Relaxed structures: P63/mmc C(0001) on P4/mmm MnPd(110)

16 cells of C(0001) on 6 of MnPd(110), with [10-10] along [2-21]; the film is strained by +3.5% and +0.3% in the plane and +0.4% along its normal. The learned potential PET-MAD placed the film on the substrate, for up to three pairs of terminations. DFT then relaxed up to 6 Å on each side of the interface, with the rest of the substrate held and the rest of the film rigid, and the same atoms of each slab alone.

The interface (C128Mn36Pd36), relaxed in r2SCAN+rVV10:
200
Lattice="3.5995 8.0373 0 -7.1991 8.0373 0 0 0 35.84" pbc="T T F"
Mn 0 2.009 6.584
Pd -1.8 4.019 6.584
Pd 1.8 4.019 6.584
Mn -3.6 6.028 6.584
Mn 0 6.028 6.584
Pd -5.399 8.037 6.584
Pd -1.8 8.037 6.584
Pd 1.8 8.037 6.584
Mn -3.599 10.047 6.584
Mn 0 10.047 6.584
Pd -1.8 12.056 6.584
Mn -3.599 14.065 6.584
Mn 0 0 8.593
Pd -1.8 2.009 8.593
Mn -3.599 4.019 8.593
Mn 0 4.019 8.593
Pd -5.399 6.028 8.593
Pd -1.8 6.028 8.593
Pd 1.8 6.028 8.593
Mn -3.6 8.037 8.593
Mn 0 8.037 8.593
Pd -5.399 10.047 8.593
Pd -1.8 10.047 8.593
Mn -3.599 12.056 8.593
Mn 0 2.009 10.602
Pd -1.8 4.019 10.602
Pd 1.8 4.019 10.602
Mn -3.6 6.028 10.602
Mn 0 6.028 10.602
Pd -5.399 8.037 10.602
Pd -1.8 8.037 10.602
Pd 1.8 8.037 10.602
Mn -3.599 10.047 10.602
Mn 0 10.047 10.602
Pd -1.8 12.056 10.602
Mn -3.599 14.065 10.602
Mn 0.001 4.02 12.611
Pd -1.8 6.03 12.604
Pd 1.798 6.027 12.603
Mn -7.197 8.036 12.611
Mn -3.599 8.036 12.613
Mn -0.004 8.036 12.612
Pd -5.396 10.048 12.604
Pd -1.804 10.046 12.605
Pd 1.798 10.047 12.601
Mn -3.601 12.057 12.614
Mn -0.004 12.057 12.612
Pd -1.801 14.065 12.605
Mn 0.005 2.008 14.6
Pd -1.801 4.031 14.614
Pd 1.799 4.03 14.633
Mn -3.597 6.027 14.627
Mn -0.001 6.029 14.629
Pd -5.396 8.029 14.62
Pd -1.802 8.028 14.636
Pd 1.797 8.025 14.614
Mn -3.599 10.047 14.62
Mn -0.008 10.047 14.606
Pd -1.806 12.064 14.627
Mn -3.609 14.067 14.628
Pd -1.796 2.01 16.489
Pd -5.404 6.034 16.548
Pd -5.415 10.033 16.525
Pd -1.789 10.058 16.538
Mn -3.597 4.021 16.64
Mn -0.003 4.025 16.634
Pd -1.803 6.015 16.583
Pd 1.791 6.043 16.59
Mn 0.002 8.033 16.641
Mn 3.59 8.033 16.64
Mn -3.618 12.056 16.648
Mn -3.59 8.041 16.652
C 1.274 6.182 19.247
C -3.601 4.338 19.328
C -0.75 4.669 19.31
C 0.675 4.835 19.314
C -3.003 5.682 19.296
C -1.576 5.848 19.254
C 2.7 6.352 19.274
C -5.253 6.685 19.307
C -3.826 6.853 19.317
C -0.977 7.194 19.308
C 0.448 7.361 19.297
C 3.301 7.699 19.31
C -6.072 7.861 19.339
C -3.227 8.193 19.34
C 2.475 8.87 19.349
C -3.679 13.214 19.322
C -2.252 13.379 19.322
C -0.527 2.167 19.381
C 0.902 2.334 19.377
C -2.777 3.166 19.355
C -1.348 3.336 19.365
C 1.497 3.669 19.373
C -1.799 8.361 19.361
C 1.047 8.698 19.351
C -5.475 9.199 19.354
C -4.046 9.368 19.358
C -1.201 9.697 19.359
C 0.228 9.868 19.375
C -3.451 10.705 19.369
C -2.02 10.873 19.362
C -4.273 11.875 19.361
C -1.429 12.21 19.362
C -1.684 2.025 22.664
C -1.09 3.362 22.661
C 0.337 3.534 22.662
C -3.342 4.366 22.659
C -1.915 4.537 22.657
C 0.938 4.869 22.66
C -4.16 5.545 22.658
C -1.313 5.871 22.659
C 0.114 6.044 22.656
C -3.562 6.88 22.661
C -2.135 7.047 22.661
C 0.709 7.381 22.657
C 2.136 7.551 22.657
C -5.812 7.884 22.663
C -4.385 8.056 22.664
C -1.539 8.383 22.66
C -0.113 8.557 22.66
C 2.738 8.885 22.663
C -6.634 9.06 22.665
C -3.787 9.391 22.662
C -2.36 9.56 22.662
C 0.489 9.891 22.665
C -6.037 10.396 22.663
C -4.61 10.567 22.663
C -1.763 10.897 22.666
C -0.336 11.066 22.665
C -4.012 11.903 22.666
C -2.585 12.073 22.665
C -4.834 13.079 22.661
C -1.987 13.408 22.659
C -4.236 14.415 22.656
C -2.808 14.585 22.658
C -0.247 2.203 26.023
C -2.496 3.208 26.023
C -1.071 3.378 26.024
C -3.32 4.383 26.024
C -0.472 4.715 26.023
C 0.954 4.885 26.024
C -2.721 5.719 26.023
C -1.295 5.89 26.024
C 1.553 6.222 26.023
C -4.971 6.724 26.023
C -3.545 6.894 26.024
C -0.697 7.226 26.023
C 0.729 7.397 26.024
C -5.795 7.899 26.024
C -2.946 8.231 26.023
C -1.52 8.401 26.024
C 1.328 8.733 26.023
C 2.754 8.904 26.024
C -5.196 9.236 26.023
C -3.77 9.406 26.024
C -0.922 9.738 26.023
C 0.504 9.908 26.024
C -6.02 10.411 26.024
C -3.171 10.743 26.023
C -1.745 10.913 26.024
C -5.421 11.747 26.023
C -3.995 11.918 26.024
C -1.147 12.25 26.023
C -3.396 13.254 26.023
C -1.97 13.425 26.024
C -4.22 14.429 26.024
C -3.621 15.766 26.023
C -1.682 2.076 29.563
C -1.083 3.413 29.563
C 0.343 3.583 29.563
C -3.333 4.417 29.563
C -1.907 4.588 29.563
C 0.941 4.92 29.563
C -4.157 5.593 29.563
C -1.308 5.924 29.563
C 0.118 6.095 29.563
C -3.558 6.929 29.563
C -2.132 7.099 29.563
C 0.716 7.431 29.563
C 2.142 7.602 29.563
C -5.808 7.934 29.563
C -4.382 8.104 29.563
C -1.533 8.436 29.563
C -0.107 8.606 29.563
C 2.741 8.938 29.563
C -6.631 9.109 29.563
C -3.783 9.441 29.563
C -2.357 9.611 29.563
C 0.491 9.943 29.563
C -6.033 10.445 29.563
C -4.607 10.616 29.563
C -1.758 10.948 29.563
C -0.332 11.118 29.563
C -4.008 11.952 29.563
C -2.582 12.123 29.563
C -4.832 13.127 29.563
C -1.983 13.459 29.563
C -4.233 14.464 29.563
C -2.807 14.634 29.563

The strained slab of P63/mmc C(0001) alone (C128), relaxed in r2SCAN+rVV10:
128
Lattice="3.5995 8.0373 0 -7.1991 8.0373 0 0 0 24" pbc="T T F"
C -0.454 2.207 6.879
C 0.972 2.379 6.878
C -2.703 3.211 6.88
C -1.277 3.383 6.88
C 1.569 3.716 6.879
C -3.525 4.387 6.879
C -0.679 4.717 6.878
C 0.746 4.894 6.879
C -2.929 5.722 6.878
C -1.503 5.893 6.878
C 1.348 6.227 6.878
C 2.775 6.398 6.879
C -5.174 6.727 6.879
C -3.749 6.9 6.879
C -0.903 7.228 6.878
C 0.524 7.403 6.88
C 3.375 7.733 6.878
C -5.997 7.904 6.879
C -3.152 8.235 6.878
C -1.725 8.408 6.88
C 1.123 8.737 6.879
C 2.55 8.909 6.879
C -5.402 9.24 6.878
C -3.975 9.412 6.879
C -1.129 9.746 6.878
C 0.299 9.913 6.877
C -3.377 10.747 6.88
C -1.952 10.924 6.878
C -4.203 11.924 6.879
C -1.351 12.257 6.88
C -3.601 13.258 6.879
C -2.175 13.432 6.88
C 0.364 1.029 10.307
C 0.958 2.367 10.306
C -1.289 3.369 10.306
C 0.136 3.543 10.309
C -3.541 4.372 10.306
C -2.113 4.547 10.307
C 0.733 4.877 10.309
C 2.16 5.048 10.307
C -4.364 5.549 10.305
C -1.512 5.882 10.305
C -0.086 6.055 10.308
C 2.757 6.384 10.308
C -3.766 6.884 10.306
C -2.341 7.055 10.306
C 0.511 7.39 10.307
C 1.936 7.563 10.307
C -6.014 7.887 10.311
C -4.588 8.06 10.309
C -1.739 8.39 10.305
C -0.312 8.566 10.308
C 2.537 8.896 10.303
C -3.992 9.396 10.306
C -2.565 9.568 10.309
C 0.287 9.9 10.308
C 1.712 10.072 10.306
C -4.814 10.574 10.305
C -1.965 10.902 10.309
C -0.54 11.074 10.308
C -4.215 11.909 10.303
C -2.789 12.076 10.305
C -2.192 13.411 10.304
C -3.015 14.589 10.31
C -0.455 2.176 13.74
C 0.971 2.346 13.741
C -2.705 3.18 13.74
C -1.279 3.351 13.741
C 1.57 3.683 13.74
C -3.529 4.355 13.741
C -0.68 4.687 13.74
C 0.746 4.858 13.741
C -2.93 5.692 13.74
C -1.504 5.862 13.741
C 1.345 6.194 13.74
C 2.771 6.365 13.741
C -5.179 6.697 13.74
C -3.753 6.867 13.741
C -0.905 7.199 13.74
C 0.521 7.369 13.741
C 3.369 7.701 13.74
C -6.003 7.872 13.741
C -3.155 8.204 13.74
C -1.729 8.374 13.741
C 1.12 8.706 13.74
C 2.546 8.876 13.741
C -5.404 9.208 13.74
C -3.978 9.379 13.741
C -1.13 9.711 13.74
C 0.296 9.881 13.741
C -3.38 10.715 13.74
C -1.954 10.886 13.741
C -4.203 11.89 13.741
C -1.355 12.222 13.74
C -3.605 13.227 13.74
C -2.179 13.397 13.741
C 0.359 1.044 17.28
C 0.958 2.381 17.28
C -1.292 3.385 17.28
C 0.134 3.556 17.28
C -3.541 4.39 17.28
C -2.115 4.56 17.28
C 0.733 4.892 17.28
C 2.159 5.063 17.28
C -4.365 5.565 17.28
C -1.517 5.897 17.28
C -0.091 6.067 17.28
C 2.758 6.399 17.28
C -3.766 6.902 17.28
C -2.34 7.072 17.28
C 0.508 7.404 17.28
C 1.934 7.574 17.28
C -6.016 7.906 17.28
C -4.59 8.077 17.28
C -1.742 8.409 17.28
C -0.316 8.579 17.28
C 2.533 8.911 17.28
C -3.991 9.413 17.28
C -2.565 9.584 17.28
C 0.283 9.916 17.28
C 1.709 10.086 17.28
C -4.815 10.588 17.28
C -1.967 10.92 17.28
C -0.541 11.091 17.28
C -4.216 11.925 17.28
C -2.79 12.095 17.28
C -2.192 13.432 17.28
C -3.015 14.607 17.28
